Relaxed structures: P-4m2 CdZnTe2(100) [zincblende (110)] on Cmc21 Bi2SiO5(110)

3 cells of CdZnTe2(100) on 2 of Bi2SiO5(110), with [011] along [1-10]; the film is strained by +3.7% and −2.8% in the plane and −0.2% along its normal. The learned potential PET-MAD placed the film on the substrate, for up to three pairs of terminations. DFT then relaxed up to 6 Å on each side of the interface, with the rest of the substrate held and the rest of the film rigid, and the same atoms of each slab alone.

The interface (32 Bi, 15 Cd, 80 O, 16 Si, 30 Te and 15 Zn atoms), relaxed in r2SCAN+rVV10:
188
Lattice="0 8.0458 0 -10.6202 0 0 0 0 56" pbc="T T F"
Bi -5.774 4.346 6.994
Bi -0.464 4.346 6.994
O -7.3 5.763 7.483
O -1.99 5.763 7.483
O -6.92 2.759 7.585
O -1.61 2.759 7.585
O -7.418 0.245 8.615
O -2.108 0.245 8.615
O -9.961 3.653 8.6
O -4.651 3.653 8.6
Bi -5.577 1.538 8.787
Bi -0.267 1.538 8.787
Si -7.567 6.719 8.762
Si -2.257 6.719 8.762
O -9.105 6.429 9.326
O -3.795 6.429 9.326
O -6.476 6.163 9.886
O -1.166 6.163 9.886
Bi -8.179 3.776 10.108
Bi -2.869 3.776 10.108
Si -10.267 6.205 10.5
Si -4.957 6.205 10.5
O -6.519 2.148 10.598
O -1.209 2.148 10.598
O -9.191 2.044 10.788
O -3.881 2.044 10.788
O -9.915 4.795 11.178
O -4.605 4.795 11.178
O -10.2 7.441 11.522
O -4.89 7.441 11.522
Bi -7.974 0.336 11.669
Bi -2.664 0.336 11.669
Bi -5.318 2.786 12.346
Bi -0.008 2.786 12.346
O -7.573 3.943 12.416
O -2.263 3.943 12.416
O -6.515 1.097 13.229
O -1.204 1.097 13.229
O -9.17 1.062 13.327
O -3.86 1.062 13.327
O -7.573 6.556 13.36
O -2.263 6.556 13.36
Si -7.682 4.976 13.645
Si -2.372 4.976 13.645
Bi -10.599 7.507 13.981
Bi -5.289 7.507 13.981
O -9.098 4.688 14.443
O -3.788 4.688 14.443
O -6.443 4.599 14.688
O -1.133 4.599 14.688
Bi -7.944 1.78 15.15
Bi -2.634 1.78 15.15
Si -10.337 4.311 15.486
Si -5.027 4.311 15.486
O -6.515 0.179 15.804
O -1.204 0.179 15.804
O -10.228 2.731 15.771
O -4.918 2.731 15.771
O -9.17 0.144 15.902
O -3.86 0.144 15.902
O -10.228 5.344 16.715
O -4.918 5.344 16.715
Bi -7.944 6.473 16.845
Bi -2.634 6.473 16.845
Bi -10.599 0.957 17.427
Bi -5.289 0.957 17.427
O -7.573 2.085 17.558
O -2.263 2.085 17.558
O -6.515 7.285 18.371
O -1.204 7.285 18.371
O -7.573 4.699 18.502
O -2.263 4.699 18.502
O -9.17 7.25 18.469
O -3.86 7.25 18.469
Si -7.682 3.119 18.786
Si -2.372 3.119 18.786
Bi -10.599 5.65 19.123
Bi -5.289 5.65 19.123
O -9.098 2.83 19.585
O -3.788 2.83 19.585
O -6.443 2.742 19.83
O -1.133 2.742 19.83
Bi -7.944 7.968 20.292
Bi -2.634 7.968 20.292
Si -10.337 2.453 20.628
Si -5.027 2.453 20.628
O -10.228 0.874 20.913
O -4.918 0.874 20.913
O -6.515 6.368 20.946
O -1.204 6.368 20.946
O -9.17 6.332 21.044
O -3.86 6.332 21.044
O -4.897 3.495 21.84
O -10.239 3.496 21.86
Bi -2.671 4.625 21.961
Bi -8.024 4.618 22.064
O -2.216 0.257 22.645
Bi -5.317 7.164 22.563
Bi -0.015 7.173 22.56
O -7.403 0.263 22.697
O -2.118 2.847 23.621
O -3.896 5.349 23.589
O -6.549 5.459 23.555
O -1.274 5.489 23.561
O -7.79 2.805 23.658
O -9.16 5.443 23.768
Si -7.691 1.234 23.946
Si -2.338 1.274 23.885
Bi -5.421 3.726 24.322
Bi -0.102 3.838 24.363
O -3.833 1.083 24.538
O -9.09 0.641 24.598
O -1.158 0.788 24.944
O -6.449 1.086 25.076
Bi -2.871 6.03 25.343
Bi -7.813 6.051 25.469
Si -4.962 0.59 25.658
Si -10.317 0.685 25.721
O -4.985 7.033 25.696
O -6.787 4.262 25.968
O -3.941 4.272 25.996
O -1.305 4.51 26.185
O -10.124 2.133 26.413
O -10.264 7.402 26.569
O -9.203 4.81 26.68
O -4.523 1.335 27.025
Bi -8.277 3.012 27.158
Bi -2.664 3.184 27.234
Cd -0.14 5.794 27.939
Te -7.064 7.553 28.833
Cd -4.356 8.018 28.788
Te -2.903 5.482 29.126
Te -10.172 3.164 29.624
Cd -7.768 1.792 30.155
Te -3.077 1.41 30.937
Te -10.247 6.77 30.888
Te -6.438 4.057 31.111
Zn -0.41 1.211 31.189
Zn -3.797 3.981 31.216
Zn -7.647 6.494 31.164
Cd -0.305 5.299 33.202
Cd -3.909 7.984 33.237
Cd -7.451 2.554 33.344
Te -6.721 7.827 33.29
Te -10.265 2.517 33.394
Te -3.108 5.244 33.399
Zn -0.428 1.238 35.522
Te -3.061 1.386 35.522
Zn -3.968 3.92 35.522
Te -6.601 4.068 35.522
Zn -7.508 6.602 35.522
Te -10.141 6.75 35.522
Te -10.257 2.486 37.732
Cd -7.465 2.546 37.732
Te -3.177 5.168 37.732
Cd -0.385 5.228 37.732
Te -6.717 7.85 37.732
Cd -3.925 7.91 37.732
Zn -0.428 1.238 39.941
Te -3.061 1.386 39.941
Zn -3.968 3.92 39.941
Te -6.601 4.068 39.941
Zn -7.508 6.602 39.941
Te -10.141 6.75 39.941
Te -10.257 2.486 42.151
Cd -7.465 2.546 42.151
Te -3.177 5.168 42.151
Cd -0.385 5.228 42.151
Te -6.717 7.85 42.151
Cd -3.925 7.91 42.151
Zn -0.428 1.238 44.361
Te -3.061 1.386 44.361
Zn -3.968 3.92 44.361
Te -6.601 4.068 44.361
Zn -7.508 6.602 44.361
Te -10.141 6.75 44.361
Te -10.227 2.535 46.515
Te -3.147 5.217 46.515
Te -6.687 7.899 46.515
Cd -7.424 2.616 46.672
Cd -0.344 5.298 46.672
Cd -3.884 7.98 46.672
Zn -0.644 0.867 48.218
Zn -4.184 3.549 48.218
Zn -7.724 6.231 48.218
Te -3.093 1.306 49.004
Te -6.633 3.988 49.004
Te -10.173 6.67 49.004

The strained slab of P-4m2 CdZnTe2(100) [zincblende (110)] alone (15 Cd, 30 Te and 15 Zn atoms), relaxed in r2SCAN+rVV10:
60
Lattice="0 8.0458 0 -10.6202 0 0 0 0 33.6" pbc="T T F"
Te -10.337 2.305 6.684
Te -3.255 4.987 6.684
Te -6.796 7.67 6.683
Cd -7.689 2.117 7.415
Cd -0.607 4.799 7.416
Cd -4.148 7.48 7.413
Zn -0.421 1.248 8.967
Te -3.058 1.377 9.043
Zn -3.961 3.93 8.968
Te -6.598 4.06 9.045
Zn -7.498 6.612 8.966
Te -10.137 6.742 9.043
Te -10.228 2.457 11.215
Te -3.148 5.139 11.216
Te -6.689 7.82 11.215
Cd -7.423 2.511 11.264
Cd -0.343 5.194 11.264
Cd -3.884 7.875 11.264
Zn -0.406 1.24 13.435
Te -3.039 1.387 13.435
Zn -3.946 3.922 13.435
Te -6.579 4.069 13.435
Zn -7.486 6.604 13.435
Te -10.119 6.751 13.435
Te -10.235 2.488 15.645
Cd -7.443 2.548 15.645
Te -3.155 5.17 15.645
Cd -0.363 5.23 15.645
Te -6.695 7.852 15.645
Cd -3.903 7.912 15.645
Zn -0.406 1.24 17.854
Te -3.039 1.387 17.855
Zn -3.946 3.922 17.854
Te -6.579 4.069 17.855
Zn -7.486 6.604 17.854
Te -10.119 6.751 17.855
Te -10.235 2.488 20.064
Cd -7.443 2.548 20.064
Te -3.155 5.17 20.064
Cd -0.363 5.23 20.064
Te -6.695 7.852 20.064
Cd -3.903 7.912 20.064
Zn -0.406 1.24 22.274
Te -3.039 1.387 22.274
Zn -3.946 3.922 22.274
Te -6.579 4.069 22.274
Zn -7.486 6.604 22.274
Te -10.119 6.751 22.274
Te -10.205 2.537 24.428
Te -3.125 5.219 24.428
Te -6.665 7.901 24.428
Cd -7.403 2.618 24.585
Cd -0.322 5.3 24.585
Cd -3.862 7.982 24.585
Zn -0.622 0.869 26.131
Zn -4.163 3.55 26.131
Zn -7.703 6.232 26.131
Te -3.071 1.308 26.917
Te -6.611 3.99 26.917
Te -10.151 6.672 26.917

The interface (32 Bi, 15 Cd, 80 O, 16 Si, 30 Te and 15 Zn atoms), relaxed in r2SCAN+rVV10:
188
Lattice="0 8.0458 0 -10.6202 0 0 0 0 56" pbc="T T F"
Bi -5.774 4.346 6.84
Bi -0.464 4.346 6.84
O -7.3 5.763 7.328
O -1.99 5.763 7.328
O -6.92 2.759 7.43
O -1.61 2.759 7.43
O -9.961 3.653 8.445
O -4.651 3.653 8.445
O -7.418 0.245 8.46
O -2.108 0.245 8.46
Bi -5.577 1.538 8.632
Bi -0.267 1.538 8.632
Si -7.567 6.719 8.607
Si -2.257 6.719 8.607
O -9.105 6.429 9.171
O -3.795 6.429 9.171
O -6.476 6.163 9.731
O -1.166 6.163 9.731
Bi -8.179 3.776 9.954
Bi -2.869 3.776 9.954
Si -10.267 6.205 10.345
Si -4.957 6.205 10.345
O -6.519 2.148 10.443
O -1.209 2.148 10.443
O -9.191 2.044 10.633
O -3.881 2.044 10.633
O -9.915 4.795 11.024
O -4.605 4.795 11.024
O -10.2 7.441 11.367
O -4.89 7.441 11.367
Bi -7.974 0.336 11.514
Bi -2.664 0.336 11.514
Bi -5.318 2.786 12.191
Bi -0.008 2.786 12.191
O -7.573 3.943 12.261
O -2.263 3.943 12.261
O -6.515 1.097 13.074
O -1.204 1.097 13.074
O -9.17 1.062 13.172
O -3.86 1.062 13.172
O -7.573 6.556 13.205
O -2.263 6.556 13.205
Si -7.682 4.976 13.49
Si -2.372 4.976 13.49
Bi -10.599 7.507 13.826
Bi -5.289 7.507 13.826
O -9.098 4.688 14.288
O -3.788 4.688 14.288
O -6.443 4.599 14.533
O -1.133 4.599 14.533
Bi -7.944 1.78 14.995
Bi -2.634 1.78 14.995
Si -10.337 4.311 15.332
Si -5.027 4.311 15.332
O -6.515 0.179 15.649
O -1.204 0.179 15.649
O -10.228 2.731 15.616
O -4.918 2.731 15.616
O -9.17 0.144 15.747
O -3.86 0.144 15.747
O -10.228 5.344 16.56
O -4.918 5.344 16.56
Bi -7.944 6.473 16.691
Bi -2.634 6.473 16.691
Bi -10.599 0.957 17.273
Bi -5.289 0.957 17.273
O -7.573 2.085 17.403
O -2.263 2.085 17.403
O -6.515 7.285 18.216
O -1.204 7.285 18.216
O -7.573 4.699 18.347
O -2.263 4.699 18.347
O -9.17 7.25 18.314
O -3.86 7.25 18.314
Si -7.682 3.119 18.631
Si -2.372 3.119 18.631
Bi -10.599 5.65 18.968
Bi -5.289 5.65 18.968
O -9.098 2.83 19.43
O -3.788 2.83 19.43
O -6.443 2.742 19.675
O -1.133 2.742 19.675
Bi -7.944 7.968 20.137
Bi -2.634 7.968 20.137
Si -10.337 2.453 20.473
Si -5.027 2.453 20.473
O -10.228 0.874 20.758
O -4.918 0.874 20.758
O -6.515 6.368 20.791
O -1.204 6.368 20.791
O -9.17 6.332 20.889
O -3.86 6.332 20.889
O -10.145 3.556 21.625
O -4.928 3.488 21.706
Bi -7.936 4.624 21.738
Bi -2.66 4.607 21.751
Bi -10.619 7.074 22.47
Bi -5.278 7.099 22.464
O -2.26 7.954 22.69
O -1.901 2.572 22.798
O -7.67 0.067 22.883
O -7.48 2.77 23.319
O -1.198 5.347 23.298
O -9.152 5.32 23.386
O -6.552 5.436 23.387
O -3.844 5.31 23.473
Si -2.292 1.242 23.587
Si -7.648 1.286 23.919
Bi -0.094 3.625 23.943
O -3.832 1.386 24.133
Bi -5.495 3.764 24.18
O -1.159 1.081 24.835
O -9.034 1.302 24.89
O -6.366 1.15 24.988
Bi -8.203 5.966 25.167
Bi -2.765 5.96 25.201
Si -4.787 0.757 25.334
O -10.278 7.025 25.325
O -4.67 7.221 25.335
O -1.847 3.824 25.41
Si -10.388 0.541 25.573
O -6.953 4.182 25.879
O -9.588 4.407 25.892
O -4.118 4.681 26.369
O -4.298 1.607 26.613
Bi -8.381 3.07 26.922
Bi -2.915 3.17 27.043
O -10.332 1.054 27.118
Zn -0.026 0.177 28.771
Te -2.532 7.601 28.886
Te -9.136 5.212 29.058
Te -5.83 2.466 29.212
Zn -3.4 1.808 29.843
Zn -6.775 4.739 29.956
Te -9.528 0.838 31.154
Cd -10.017 3.635 31.216
Cd -2.93 6.269 31.294
Cd -6.745 0.961 31.369
Te -2.235 3.519 31.435
Te -5.738 6.37 31.621
Te -9.322 5.137 33.538
Zn -10.202 7.704 33.515
Zn -3.131 2.298 33.615
Te -5.78 2.456 33.584
Zn -6.694 4.976 33.648
Te -2.208 7.809 33.563
Te -9.401 0.881 35.787
Cd -6.609 0.941 35.787
Cd -10.149 3.623 35.787
Te -2.321 3.563 35.787
Te -5.861 6.245 35.787
Cd -3.069 6.305 35.787
Zn -3.112 2.316 37.996
Te -5.745 2.463 37.997
Zn -6.652 4.998 37.996
Te -9.286 5.145 37.997
Zn -10.192 7.679 37.996
Te -2.205 7.827 37.997
Te -9.401 0.881 40.206
Cd -6.609 0.941 40.206
Cd -10.149 3.623 40.206
Te -2.321 3.563 40.206
Te -5.861 6.245 40.206
Cd -3.069 6.305 40.206
Zn -3.112 2.316 42.416
Te -5.745 2.463 42.416
Zn -6.652 4.998 42.416
Te -9.286 5.145 42.416
Zn -10.192 7.679 42.416
Te -2.205 7.827 42.416
Te -9.401 0.881 44.626
Cd -6.609 0.941 44.626
Cd -10.149 3.623 44.626
Te -2.321 3.563 44.626
Te -5.861 6.245 44.626
Cd -3.069 6.305 44.626
Te -5.763 2.493 46.826
Te -9.303 5.175 46.826
Te -2.223 7.857 46.826
Zn -3.123 2.367 46.881
Zn -6.663 5.049 46.881
Zn -10.203 7.731 46.881
Cd -6.853 0.548 48.454
Cd -10.393 3.229 48.454
Cd -3.313 5.911 48.454
Te -9.504 0.735 49.173
Te -2.424 3.416 49.173
Te -5.964 6.098 49.173

The strained slab of P-4m2 CdZnTe2(100) [zincblende (110)] alone (15 Cd, 30 Te and 15 Zn atoms), relaxed in r2SCAN+rVV10:
60
Lattice="0 8.0458 0 -10.6202 0 0 0 0 33.6" pbc="T T F"
Te -5.788 2.363 6.681
Te -9.328 5.046 6.68
Te -2.249 7.726 6.681
Zn -3.343 1.919 7.48
Zn -6.883 4.602 7.479
Zn -10.424 7.283 7.479
Cd -6.593 0.971 8.992
Cd -10.132 3.652 8.992
Cd -3.052 6.334 8.992
Te -9.39 0.898 9.192
Te -2.309 3.581 9.192
Te -5.849 6.264 9.191
Te -5.763 2.442 11.297
Te -9.303 5.122 11.296
Te -2.222 7.805 11.297
Zn -3.126 2.295 11.369
Zn -6.666 4.977 11.369
Zn -10.205 7.659 11.369
Te -9.386 0.879 13.534
Cd -6.594 0.939 13.534
Cd -10.134 3.621 13.534
Te -2.306 3.561 13.534
Te -5.846 6.242 13.534
Cd -3.054 6.303 13.534
Zn -3.097 2.313 15.744
Te -5.73 2.46 15.744
Zn -6.637 4.995 15.744
Te -9.27 5.142 15.744
Zn -10.177 7.677 15.744
Te -2.19 7.824 15.744
Te -9.386 0.879 17.954
Cd -6.594 0.939 17.954
Cd -10.134 3.621 17.954
Te -2.306 3.561 17.954
Te -5.846 6.242 17.954
Cd -3.054 6.303 17.954
Zn -3.097 2.313 20.163
Te -5.73 2.46 20.163
Zn -6.637 4.995 20.163
Te -9.27 5.142 20.163
Zn -10.177 7.677 20.163
Te -2.19 7.824 20.163
Te -9.386 0.879 22.373
Cd -6.594 0.939 22.373
Cd -10.134 3.621 22.373
Te -2.306 3.561 22.373
Te -5.846 6.242 22.373
Cd -3.054 6.303 22.373
Zn -3.107 2.364 24.628
Te -5.748 2.49 24.573
Zn -6.647 5.046 24.628
Te -9.287 5.172 24.573
Zn -10.187 7.728 24.628
Te -2.207 7.854 24.573
Cd -6.837 0.545 26.201
Cd -10.377 3.227 26.201
Cd -3.297 5.909 26.201
Te -9.488 0.732 26.92
Te -2.408 3.414 26.92
Te -5.948 6.096 26.92
